Relaxed point defects in Ti2ZnN (Cmcm)

Each is one defect in a periodic cell, named by the atoms that it adds and removes. Nearby atoms may have rearranged, and its site needn't be the most stable one. Unless it was free, the lattice is the bulk crystal's, which may come from another functional.

One interstitial N atom (N19Ti36Zn18), relaxed in r2SCAN with the lattice free:
73
Lattice="8.9735 0 0 -13.4603 -8.1272 0 0 0 -12.456" pbc="T T T"
Ti -10.465 -6.325 -11.429
Ti -7.476 -6.316 -11.431
Ti -4.486 -6.325 -11.429
N -5.976 -4.895 -11.423
N -2.989 -4.892 -11.424
N -0.002 -4.895 -11.423
Ti 1.498 -3.451 -11.422
Ti -4.484 -3.447 -11.422
Ti -1.493 -3.447 -11.422
Zn 1.498 -0.657 -11.408
Zn 4.514 -0.667 -11.421
Zn 7.456 -0.667 -11.421
Zn -11.962 -7.477 -9.351
Zn -8.97 -7.475 -9.351
Zn -5.981 -7.475 -9.351
Ti -5.982 -4.703 -9.351
Ti -2.989 -4.711 -9.351
Ti 0.004 -4.703 -9.351
N -4.482 -3.265 -9.351
N -1.495 -3.265 -9.351
N 1.498 -3.249 -9.351
Ti -2.989 -1.837 -9.351
Ti -0.006 -1.828 -9.351
Ti 3.002 -1.828 -9.351
Ti -10.465 -6.325 -7.273
Ti -7.476 -6.316 -7.271
Ti -4.486 -6.325 -7.273
N -5.976 -4.895 -7.279
N -2.989 -4.892 -7.278
N -0.002 -4.895 -7.279
Ti 1.498 -3.451 -7.279
Ti -4.484 -3.447 -7.279
Ti -1.493 -3.447 -7.279
Zn 1.498 -0.657 -7.294
Zn 4.514 -0.667 -7.281
Zn 7.456 -0.667 -7.281
Ti 0.033 -1.836 -5.283
Ti 2.963 -1.836 -5.283
Zn -11.962 -7.49 -5.203
Zn -8.973 -7.478 -5.21
Zn -5.978 -7.478 -5.21
Ti -5.979 -4.706 -5.196
Ti -2.989 -4.729 -5.21
Ti 0.002 -4.706 -5.196
N -4.482 -3.261 -5.211
N -1.495 -3.261 -5.211
N 1.498 -3.275 -5.2
Ti -2.989 -1.834 -5.117
Ti -7.476 -6.31 -3.123
Ti -4.495 -6.303 -3.123
Ti -1.483 -6.303 -3.123
N -5.99 -4.881 -3.123
N -2.989 -4.883 -3.123
N 0.012 -4.881 -3.123
Ti -4.446 -3.403 -3.123
Ti -1.531 -3.403 -3.123
Ti 1.498 -3.441 -3.123
N -2.989 -1.871 -3.123
Zn 1.498 -0.677 -3.123
Zn 4.245 -0.623 -3.123
Zn 7.724 -0.623 -3.123
Ti -2.989 -1.834 -1.129
Zn -11.962 -7.49 -1.043
Zn -8.973 -7.478 -1.036
Zn -5.978 -7.478 -1.036
Ti -5.979 -4.706 -1.049
Ti -2.989 -4.729 -1.036
Ti 0.002 -4.706 -1.049
N -4.482 -3.261 -1.035
N -1.495 -3.261 -1.035
N 1.498 -3.275 -1.046
Ti 0.033 -1.836 -0.962
Ti 2.963 -1.836 -0.962
